Relaxed structures from a DFT study of randomly placed interstitial H atoms in Cu (Fm-3m); 2.9 per 100 lattice sites

They can include metastable forms, forms that only their symmetry keeps from distorting, and reference structures, such as a clean host or a free molecule. Many lattices were held, and may come from another functional. Learned potentials proposed many of the starting structures, and made any amorphous part.

A periodic cell (208 Cu and 6 H atoms), relaxed in PBEsol with the lattice free:
214
Lattice="3.5602 -8.9108 8.9218 3.5621 -7.1321 -10.7104 12.4944 5.361 0.0009" pbc="T T T"
Cu 5.353 -7.137 -8.893
Cu 7.114 -5.335 -8.916
H 8.941 -5.343 -8.921
Cu 10.739 -5.345 -8.927
Cu 12.477 -3.558 -8.932
Cu 16.041 -3.566 -8.92
Cu 8.924 -3.521 -8.925
Cu 14.264 -1.771 -8.923
Cu 5.352 -8.933 -7.151
Cu 3.564 -7.139 -7.181
Cu 14.248 -3.565 -7.15
Cu 12.476 -1.778 -7.151
Cu 14.26 0.027 -7.179
Cu 8.924 -8.913 -7.138
Cu 7.127 -7.141 -7.134
Cu 10.709 -7.138 -7.131
Cu 5.361 -5.333 -7.148
Cu 8.922 -5.344 -7.102
Cu 12.478 -5.347 -7.138
Cu 16.037 -5.334 -7.15
Cu 10.708 -3.552 -7.131
Cu 7.136 -3.545 -7.128
Cu 5.343 -10.666 -5.354
Cu 8.916 -10.694 -5.359
Cu 7.133 -8.92 -5.353
Cu 10.703 -8.911 -5.354
H 3.571 -7.153 -5.353
Cu 5.38 -7.133 -5.351
Cu 8.915 -7.133 -5.357
Cu 12.485 -7.127 -5.35
Cu 16.011 -7.121 -5.355
H 17.832 -7.135 -5.357
Cu 3.603 -5.305 -5.355
Cu 7.136 -5.343 -5.356
Cu 10.704 -5.346 -5.354
Cu 14.258 -5.341 -5.353
Cu 5.36 -3.555 -5.351
Cu 8.923 -3.556 -5.355
Cu 16.045 -3.595 -5.352
Cu 7.144 -1.771 -5.35
Cu 10.704 -1.773 -5.35
Cu 14.227 -1.811 -5.351
Cu 12.446 0.016 -5.354
H 14.248 0.029 -5.356
Cu 12.477 -3.563 -5.35
Cu 8.912 -12.478 -3.579
Cu 7.143 -10.695 -3.565
Cu 10.7 -10.69 -3.578
Cu 14.262 -10.683 -3.573
Cu 5.355 -8.929 -3.557
Cu 8.923 -8.91 -3.576
Cu 12.482 -8.907 -3.57
Cu 16.038 -8.907 -3.561
Cu 7.136 -7.132 -3.57
Cu 10.697 -7.128 -3.572
Cu 14.262 -7.122 -3.565
Cu 5.364 -5.334 -3.559
Cu 8.921 -5.345 -3.576
Cu 12.474 -5.347 -3.566
Cu 16.038 -5.332 -3.559
Cu 3.577 -3.553 -3.563
Cu 7.147 -3.555 -3.575
Cu 10.698 -3.562 -3.568
Cu 14.248 -3.565 -3.554
Cu 5.365 -1.775 -3.57
Cu 8.927 -1.774 -3.572
Cu 12.472 -1.78 -3.553
Cu 7.145 0.01 -3.568
Cu 10.701 0.014 -3.567
Cu 12.468 1.809 -3.561
Cu 3.562 -7.137 -3.526
Cu 17.831 -7.115 -3.535
Cu 14.257 0.027 -3.53
Cu 8.915 -14.229 -1.787
Cu 7.131 -12.477 -1.787
Cu 10.693 -12.466 -1.801
Cu 14.269 -12.46 -1.801
Cu 5.346 -10.698 -1.785
Cu 8.923 -10.691 -1.79
Cu 12.478 -10.688 -1.791
Cu 16.047 -10.681 -1.785
Cu 19.58 -10.684 -1.782
Cu 7.148 -8.92 -1.791
Cu 10.7 -8.908 -1.788
Cu 14.258 -8.903 -1.783
Cu 17.833 -8.897 -1.784
Cu 5.356 -7.131 -1.817
Cu 8.919 -7.128 -1.791
Cu 12.475 -7.126 -1.787
Cu 16.044 -7.117 -1.785
Cu 3.559 -5.333 -1.793
Cu 7.151 -5.336 -1.794
Cu 10.696 -5.345 -1.785
Cu 14.253 -5.342 -1.779
Cu 1.773 -3.557 -1.787
Cu 5.365 -3.56 -1.784
Cu 8.924 -3.558 -1.789
Cu 12.474 -3.559 -1.777
Cu 16.043 -3.562 -1.787
Cu 3.58 -1.791 -1.797
Cu 7.145 -1.779 -1.791
Cu 10.699 -1.774 -1.782
Cu 14.264 -1.769 -1.784
Cu 5.359 0.003 -1.789
Cu 8.924 0.006 -1.79
Cu 12.477 0.017 -1.781
Cu 10.692 1.796 -1.782
Cu 12.474 3.575 -1.79
Cu 7.12 -14.245 0.005
Cu 8.919 -12.465 -0.006
Cu 7.139 -10.69 -0.003
Cu 10.701 -10.686 -0.002
Cu 14.263 -10.684 -0.006
Cu 5.349 -8.951 -0.001
Cu 8.923 -8.91 -0.001
Cu 12.48 -8.903 -0.001
Cu 16.039 -8.895 -0.004
Cu 3.529 -7.129 -0.001
H 5.354 -7.139 0.003
Cu 7.173 -7.127 -0.001
Cu 10.698 -7.124 -0.002
Cu 14.257 -7.116 -0.005
Cu 17.831 -7.106 -0.001
Cu 5.354 -5.311 -0.001
Cu 8.92 -5.341 0
Cu 12.475 -5.34 0
Cu 16.042 -5.329 -0.006
Cu 3.57 -3.565 -0.003
Cu 7.145 -3.56 -0.002
Cu 10.697 -3.559 -0.001
Cu 14.262 -3.552 -0.001
Cu 1.78 -1.825 -0.002
Cu 5.359 -1.781 -0.004
Cu 8.921 -1.78 -0.005
Cu 12.481 -1.77 -0.001
H 1.775 -0.015 -0.015
Cu 3.6 -0.007 -0.011
Cu 7.149 -0.004 -0.013
Cu 10.7 0.01 -0.002
Cu 14.269 0.017 -0.003
Cu 5.359 1.79 -0.036
Cu 8.917 1.79 -0.007
Cu 12.48 1.795 0.001
Cu 10.701 3.578 0.001
Cu 7.139 -12.459 1.774
Cu 5.342 -10.692 1.782
Cu 8.924 -10.685 1.785
Cu 12.485 -10.683 1.787
Cu 7.145 -8.919 1.793
Cu 10.703 -8.903 1.786
Cu 14.261 -8.898 1.78
Cu 5.354 -7.132 1.816
Cu 8.921 -7.126 1.787
Cu 12.478 -7.12 1.782
Cu 16.031 -7.099 1.771
Cu 3.56 -5.339 1.789
Cu 7.148 -5.335 1.794
Cu 10.697 -5.34 1.784
Cu 14.252 -5.332 1.781
Cu 1.779 -3.565 1.783
Cu 5.363 -3.564 1.784
Cu 8.922 -3.555 1.785
Cu 12.476 -3.555 1.778
Cu 16.043 -3.562 1.787
Cu 3.581 -1.791 1.787
Cu 7.143 -1.779 1.783
Cu 10.697 -1.773 1.778
Cu 14.268 -1.771 1.781
Cu 5.357 -0.03 1.787
Cu 8.919 0.002 1.782
Cu 12.48 0.014 1.782
Cu 10.691 1.789 1.779
Cu 14.267 0.014 3.533
Cu 5.336 -12.433 3.567
Cu 7.136 -10.692 3.571
Cu 5.348 -8.918 3.565
Cu 8.921 -8.907 3.573
Cu 12.484 -8.9 3.568
Cu 3.568 -7.14 3.556
Cu 7.139 -7.127 3.569
Cu 10.701 -7.121 3.568
Cu 14.259 -7.113 3.567
Cu 5.353 -5.346 3.566
Cu 8.923 -5.339 3.571
Cu 12.478 -5.336 3.566
Cu 16.042 -5.334 3.568
Cu 3.579 -3.56 3.562
Cu 7.142 -3.557 3.571
Cu 10.7 -3.558 3.567
Cu 14.262 -3.552 3.564
Cu 8.925 -1.778 3.571
Cu 12.474 -1.779 3.555
Cu 10.699 0.009 3.566
Cu 5.348 -7.129 5.349
Cu 8.922 -7.121 5.348
Cu 3.595 -5.345 5.347
Cu 7.138 -5.339 5.348
Cu 14.255 -5.327 5.35
Cu 14.266 -1.805 5.349
Cu 5.339 -10.693 5.352
Cu 7.135 -8.908 5.35
Cu 12.48 -7.116 5.352
Cu 10.703 -5.334 5.353
Cu 8.923 -3.555 5.354
Cu 16.05 -3.55 5.35
Cu 12.479 -3.549 5.353
Cu 10.702 -1.773 5.353
Cu 5.345 -8.917 7.096
Cu 3.563 -7.129 7.138
Cu 7.141 -7.118 7.125
Cu 10.702 -7.12 7.134
Cu 8.921 -5.335 7.133
Cu 12.482 -5.33 7.135
Cu 14.266 -3.546 7.14

A periodic cell (208 Cu and 6 H atoms), relaxed in PBEsol with the lattice free:
214
Lattice="3.5492 -7.1494 -10.7183 -10.7118 3.5516 -7.1516 7.1455 10.7159 -3.5516" pbc="T T T"
Cu -3.598 1.749 -19.604
Cu -1.791 3.555 -19.601
Cu -0.002 5.346 -19.627
Cu -5.381 -1.814 -17.862
Cu -3.594 -0.03 -17.859
Cu -1.8 1.757 -17.859
Cu -3.583 3.546 -17.857
Cu -0.01 3.55 -17.851
Cu -1.796 5.338 -17.853
Cu 1.769 5.342 -17.845
Cu -0.011 7.127 -17.848
Cu -5.372 -3.589 -16.077
Cu -7.155 -1.812 -16.077
Cu -3.596 -1.803 -16.078
Cu -5.375 -0.023 -16.078
Cu -1.807 -0.018 -16.077
Cu -3.587 1.762 -16.077
Cu -0.019 1.764 -16.074
Cu 3.549 1.774 -16.07
Cu -1.796 3.547 -16.074
Cu 1.764 3.556 -16.067
Cu 5.331 3.563 -16.067
Cu -3.574 5.331 -16.074
Cu -0.016 5.339 -16.073
Cu 3.551 5.346 -16.059
Cu -1.791 7.121 -16.072
Cu 1.766 7.129 -16.065
Cu -0.007 8.913 -16.064
Cu -3.595 -3.589 -14.295
Cu -0.019 -3.59 -14.331
Cu -5.375 -1.803 -14.295
Cu -1.817 -1.796 -14.298
Cu 1.78 -1.792 -14.298
Cu -7.153 -0.02 -14.294
Cu -3.595 -0.015 -14.292
Cu -0.018 -0.019 -14.291
Cu 3.555 -0.006 -14.285
Cu -5.37 1.767 -14.294
Cu -1.801 1.769 -14.292
Cu 1.763 1.762 -14.295
Cu 5.342 1.775 -14.288
Cu -3.579 3.55 -14.295
Cu -0.013 3.554 -14.292
Cu 3.55 3.557 -14.312
Cu 7.123 3.562 -14.275
Cu -5.357 5.331 -14.295
Cu -1.791 5.333 -14.289
Cu 1.759 5.349 -14.29
Cu 5.344 5.343 -14.276
Cu -3.565 7.113 -14.294
Cu -0.015 7.127 -14.286
Cu 3.552 7.126 -14.273
Cu -1.782 8.909 -14.282
Cu 1.768 8.913 -14.274
Cu -0.016 -5.411 -12.514
Cu -1.837 -3.583 -12.51
H -0.006 -3.606 -12.519
Cu 1.811 -3.586 -12.504
Cu -3.598 -1.807 -12.511
Cu -0.005 -1.771 -12.512
Cu 3.554 -1.792 -12.495
Cu -8.93 -0.02 -12.512
Cu -5.372 -0.017 -12.509
Cu -1.804 -0.014 -12.54
Cu 1.771 -0.011 -12.501
Cu 5.331 0.002 -12.48
Cu 3.551 1.742 -12.489
Cu -7.145 1.77 -12.511
Cu -3.593 1.779 -12.513
Cu -0.005 1.778 -12.509
Cu 7.117 1.788 -12.478
Cu -5.365 3.558 -12.51
Cu -1.796 3.552 -12.506
Cu 1.735 3.563 -12.494
H 3.554 3.556 -12.487
Cu 5.374 3.566 -12.482
Cu 8.916 3.563 -12.479
Cu -3.569 5.329 -12.505
Cu -0.017 5.338 -12.498
Cu 7.135 5.347 -12.485
Cu 3.554 5.382 -12.486
Cu -5.342 7.106 -12.516
Cu -1.786 7.116 -12.501
Cu 1.756 7.116 -12.496
Cu 5.355 7.123 -12.489
Cu -3.554 8.896 -12.511
Cu -0.01 8.911 -12.493
Cu 3.544 8.908 -12.507
Cu -1.782 10.701 -12.497
Cu 1.778 -5.378 -10.709
Cu -0.004 -3.583 -10.687
Cu 3.55 -3.579 -10.706
Cu -1.809 -1.829 -10.708
Cu 1.781 -1.787 -10.704
Cu 5.333 -1.793 -10.707
Cu -7.153 -0.013 -10.726
Cu -3.626 -0.008 -10.715
H -1.802 0.002 -10.723
Cu 0.02 -0.012 -10.711
Cu 3.557 -0.004 -10.7
Cu -8.923 1.773 -10.731
Cu -5.369 1.78 -10.722
Cu -1.798 1.815 -10.714
Cu 1.763 1.771 -10.698
Cu 5.351 1.776 -10.688
Cu -7.144 3.559 -10.724
Cu -3.583 3.557 -10.715
Cu -0.01 3.56 -10.706
Cu 3.558 3.565 -10.663
Cu 7.132 3.571 -10.696
Cu -5.353 5.337 -10.717
Cu -1.793 5.338 -10.71
Cu 1.758 5.353 -10.693
Cu 5.36 5.361 -10.688
Cu 8.921 5.355 -10.697
Cu -3.562 7.114 -10.712
Cu -0.017 7.125 -10.703
Cu 3.559 7.094 -10.69
Cu 7.142 7.136 -10.692
Cu -5.309 8.864 -10.714
Cu -1.787 8.908 -10.708
Cu 1.731 8.913 -10.696
H 3.551 8.909 -10.681
Cu -3.524 10.699 -10.71
Cu -0.008 10.705 -10.705
Cu -1.782 12.489 -10.706
Cu 1.777 -3.583 -8.926
Cu -0.004 -1.804 -8.921
Cu 3.559 -1.789 -8.923
Cu -5.381 -0.003 -8.938
Cu -1.793 0 -8.897
Cu 1.773 -0.008 -8.917
Cu 5.348 -0.008 -8.922
Cu -7.151 1.779 -8.938
Cu -3.595 1.785 -8.92
Cu -0.003 1.786 -8.914
Cu 3.561 1.779 -8.92
Cu -8.922 3.562 -8.937
Cu -5.366 3.564 -8.928
Cu -1.797 3.557 -8.921
Cu 1.775 3.566 -8.917
Cu 5.355 3.569 -8.916
Cu -7.143 5.342 -8.927
Cu -3.571 5.335 -8.921
Cu -0.016 5.34 -8.914
Cu 3.566 5.352 -8.91
Cu 7.147 5.353 -8.908
Cu -5.343 7.112 -8.914
Cu -1.788 7.12 -8.918
Cu 1.763 7.124 -8.902
Cu 5.367 7.133 -8.9
Cu -3.556 8.899 -8.91
Cu -0.013 8.916 -8.914
Cu 3.563 8.92 -8.873
Cu -1.785 10.702 -8.916
Cu 1.765 10.714 -8.909
Cu -0.009 12.493 -8.916
Cu -1.763 -1.799 -7.144
Cu 1.782 -1.791 -7.14
Cu -3.589 0.025 -7.141
Cu -0.007 -0.008 -7.143
Cu 3.563 0 -7.142
Cu -5.374 1.778 -7.142
Cu -1.794 1.779 -7.139
Cu 1.78 1.778 -7.141
Cu -10.703 3.548 -7.149
Cu -7.146 3.559 -7.145
Cu -3.579 3.561 -7.134
Cu -0.01 3.561 -7.138
Cu 3.568 3.56 -7.14
Cu -5.359 5.34 -7.137
Cu -1.789 5.34 -7.133
Cu 1.775 5.344 -7.135
Cu 5.364 5.348 -7.131
Cu -3.566 7.121 -7.13
Cu -0.011 7.132 -7.132
Cu 3.567 7.137 -7.133
Cu 7.155 7.146 -7.129
Cu -1.785 8.914 -7.133
Cu 1.772 8.927 -7.137
Cu 5.364 8.934 -7.132
Cu -0.011 10.707 -7.131
Cu 3.567 10.714 -7.135
Cu 1.772 12.489 -7.133
Cu -0.001 -1.788 -5.358
Cu -1.783 -0.002 -5.354
Cu 1.783 0 -5.361
Cu -3.579 1.774 -5.358
Cu 0 1.778 -5.362
Cu 3.569 1.785 -5.36
Cu -5.365 3.562 -5.355
Cu -1.784 3.56 -5.356
Cu 1.773 3.554 -5.363
Cu -3.572 5.347 -5.35
Cu 3.566 5.344 -5.395
Cu 0.002 5.35 -5.356
Cu -1.784 7.132 -5.353
Cu 1.777 7.145 -5.365
Cu 5.371 7.15 -5.391
Cu 3.565 8.937 -5.362
Cu 7.16 8.946 -5.354
Cu 5.364 10.711 -5.344
Cu 0.01 0.001 -3.577
Cu -1.772 1.771 -3.582
Cu 1.784 1.785 -3.571
Cu 3.571 3.528 -3.566
Cu 0.004 3.564 -3.572
H 3.559 5.327 -3.569
Cu 1.75 5.353 -3.566
H 5.386 7.15 -3.562
Cu 3.538 7.178 -3.563
Cu 5.364 8.967 -3.557
Cu 0 1.775 -1.784
Cu 1.772 3.558 -1.769

A periodic cell (208 Cu and 6 H atoms), relaxed in PBEsol with the lattice free:
214
Lattice="-0.0017 7.0995 10.6522 0.001 -10.6515 7.1029 14.4567 -0.002 -0.0009" pbc="T T T"
Cu 0.008 -1.777 1.776
Cu 3.616 -1.777 1.771
Cu 7.224 -1.782 1.769
Cu 10.839 -1.783 1.774
Cu 1.809 -0.002 1.77
Cu 5.425 -0.009 1.765
Cu 9.03 -0.004 1.775
Cu 12.649 -0.001 1.77
Cu 0.01 -3.557 3.539
Cu 7.222 -3.553 3.544
Cu 10.84 -3.562 3.54
Cu 1.814 -1.777 3.543
Cu 5.418 -1.78 3.544
Cu 9.028 -1.782 3.54
Cu 12.657 -1.786 3.541
Cu 0.003 -0.003 3.543
Cu 7.215 -0.017 3.537
Cu 10.847 -0.009 3.534
Cu 9.024 1.781 3.501
Cu 12.65 1.776 3.54
Cu 5.421 -5.326 3.552
Cu 3.618 -3.551 3.55
Cu 3.621 -0.007 3.552
Cu 1.808 1.727 3.553
Cu 5.431 1.758 3.554
Cu 1.806 -7.101 5.324
Cu 5.427 -7.102 5.325
Cu 9.035 -7.101 5.327
Cu 12.648 -7.099 5.323
Cu 0.002 -5.328 5.316
Cu 3.618 -5.323 5.324
Cu 7.228 -5.329 5.319
Cu 10.841 -5.33 5.317
Cu 9.021 -3.567 5.309
Cu 12.66 -3.566 5.303
Cu 1.813 -3.55 5.317
Cu 5.425 -3.548 5.321
Cu 0.012 -1.788 5.305
Cu 3.616 -1.778 5.322
Cu 7.225 -1.782 5.318
Cu 10.835 -1.79 5.273
Cu 1.812 -0.01 5.326
Cu 5.425 -0.018 5.331
Cu 9.021 -0.036 5.311
Cu 12.654 -0.001 5.277
Cu 0.002 1.771 5.325
Cu 3.63 1.757 5.338
Cu 7.182 1.771 5.329
H 9.015 1.782 5.314
Cu 10.865 1.781 5.308
Cu 12.648 3.55 5.326
Cu 5.426 3.554 5.337
Cu 1.818 3.55 5.366
Cu 0.006 -10.647 7.105
Cu 10.831 -10.642 7.116
Cu 1.8 -8.886 7.09
Cu 5.439 -8.886 7.086
Cu 9.033 -8.87 7.104
Cu 12.643 -8.873 7.103
Cu 3.617 -7.097 7.053
Cu 7.23 -7.097 7.095
Cu 10.842 -7.097 7.103
Cu 14.45 -7.099 7.091
Cu 1.798 -5.312 7.087
Cu 5.435 -5.311 7.088
Cu 9.031 -5.327 7.099
Cu 12.652 -5.328 7.094
Cu 0.005 -3.555 7.093
Cu 7.231 -3.553 7.097
Cu 10.84 -3.6 7.095
Cu 3.614 -3.548 7.093
Cu 1.811 -1.784 7.101
Cu 5.419 -1.783 7.104
Cu 8.994 -1.782 7.106
H 10.832 -1.811 7.103
Cu 12.694 -1.828 7.101
Cu 0.044 -0.006 7.105
Cu 3.618 -0.011 7.106
Cu 7.215 -0.013 7.116
Cu 10.808 0.03 7.112
H 12.676 -0.003 7.108
Cu 1.815 1.769 7.102
Cu 5.422 1.767 7.113
Cu 9.021 1.775 7.145
Cu 12.647 1.809 7.108
Cu 0.012 3.54 7.097
Cu 3.62 3.548 7.107
Cu 7.214 3.559 7.117
Cu 10.834 3.55 7.105
Cu 1.769 -7.1 8.83
Cu 3.629 -8.925 8.863
Cu 7.224 -8.879 8.873
Cu 10.842 -8.868 8.88
Cu 14.448 -8.886 8.867
H 3.631 -7.108 8.856
Cu 5.46 -7.1 8.868
Cu 9.031 -7.092 8.874
Cu 12.651 -7.096 8.869
Cu 3.625 -5.28 8.869
Cu 7.222 -5.32 8.876
Cu 10.843 -5.324 8.879
Cu 14.452 -5.315 8.868
Cu 1.81 -3.553 8.878
Cu 9.019 -3.566 8.89
Cu 12.66 -3.564 8.893
Cu 5.425 -3.547 8.878
Cu 0.016 -1.789 8.895
Cu 3.614 -1.778 8.88
Cu 7.223 -1.78 8.887
Cu 10.832 -1.791 8.927
Cu 1.812 -0.004 8.884
Cu 5.416 -0.007 8.884
Cu 9.018 0.006 8.895
Cu 12.662 0 8.929
Cu 0.02 1.784 8.889
Cu 3.615 1.773 8.877
Cu 7.216 1.776 8.885
Cu 10.827 1.782 8.894
Cu 1.815 3.549 8.879
Cu 12.654 3.508 8.886
Cu 5.413 3.552 8.881
Cu 9.025 3.551 8.885
Cu 0.039 5.324 8.876
Cu 3.613 5.326 8.875
Cu 7.227 5.328 8.882
Cu 10.801 5.325 8.885
H 12.649 5.325 8.883
Cu 7.213 -7.09 10.646
Cu 10.847 -7.086 10.641
Cu 5.419 5.323 10.648
H 1.8 -7.108 10.663
Cu 3.663 -7.1 10.696
Cu 14.422 -7.097 10.653
Cu 1.804 -5.279 10.667
Cu 5.429 -5.307 10.665
Cu 9.029 -5.327 10.653
Cu 12.652 -5.323 10.658
Cu 0.002 -3.551 10.668
Cu 7.225 -3.551 10.663
Cu 10.839 -3.56 10.662
Cu 3.62 -3.548 10.662
Cu 1.815 -1.777 10.661
Cu 5.419 -1.778 10.659
Cu 9.025 -1.779 10.658
Cu 12.654 -1.782 10.659
Cu 0.011 0 10.659
Cu 3.616 -0.005 10.656
Cu 7.219 -0.002 10.659
Cu 10.836 0.002 10.656
Cu 1.82 1.772 10.657
Cu 5.416 1.773 10.653
Cu 9.019 1.774 10.663
Cu 12.653 1.776 10.662
Cu 0.018 3.541 10.668
Cu 3.614 3.549 10.651
Cu 7.22 3.548 10.652
Cu 10.828 3.537 10.667
Cu 1.81 5.325 10.654
Cu 9.031 5.321 10.66
Cu 12.649 5.319 10.697
Cu 7.232 7.097 10.65
Cu 9.024 -7.058 12.427
Cu 3.629 -5.308 12.445
Cu 7.225 -5.32 12.438
Cu 10.839 -5.325 12.431
Cu 14.449 -5.316 12.444
Cu 1.812 -3.543 12.439
Cu 5.427 -3.541 12.441
Cu 9.03 -3.548 12.429
Cu 12.643 -3.545 12.432
Cu 0.002 -1.771 12.43
Cu 3.618 -1.775 12.436
Cu 7.227 -1.774 12.432
Cu 10.837 -1.772 12.424
Cu 1.813 -0.004 12.431
Cu 5.419 -0.002 12.431
Cu 9.029 -0.002 12.426
Cu 12.649 -0.003 12.425
Cu 0.008 1.766 12.428
Cu 3.618 1.77 12.43
Cu 7.218 1.772 12.427
Cu 10.839 1.767 12.425
Cu 1.817 3.547 12.429
Cu 5.415 3.548 12.424
Cu 9.025 3.544 12.429
Cu 12.651 3.541 12.427
Cu 1.81 -5.322 14.203
Cu 5.422 -5.32 14.213
Cu 9.034 -5.325 14.208
Cu 12.646 -5.322 14.17
Cu 0.006 -3.534 14.199
Cu 3.617 -3.545 14.212
Cu 7.232 -3.548 14.208
Cu 10.829 -3.54 14.195
Cu 1.812 -1.77 14.206
Cu 5.425 -1.775 14.208
Cu 9.033 -1.772 14.2
Cu 12.644 -1.772 14.196
Cu 0.001 -0.004 14.203
Cu 3.619 -0.003 14.206
Cu 7.225 -0.002 14.203
Cu 10.838 -0.003 14.201
Cu 1.814 1.77 14.202
Cu 9.028 1.769 14.196
Cu 12.65 1.765 14.193
Cu 5.427 -3.553 15.977
Cu 1.804 -3.549 15.973
Cu 9.036 -3.547 15.981
Cu 12.644 -3.51 15.98
Cu 3.615 -1.78 15.978
Cu 7.236 -1.776 15.976
Cu 10.835 -1.771 15.98
Cu 14.453 -1.774 15.976
Cu 3.616 -3.555 17.744
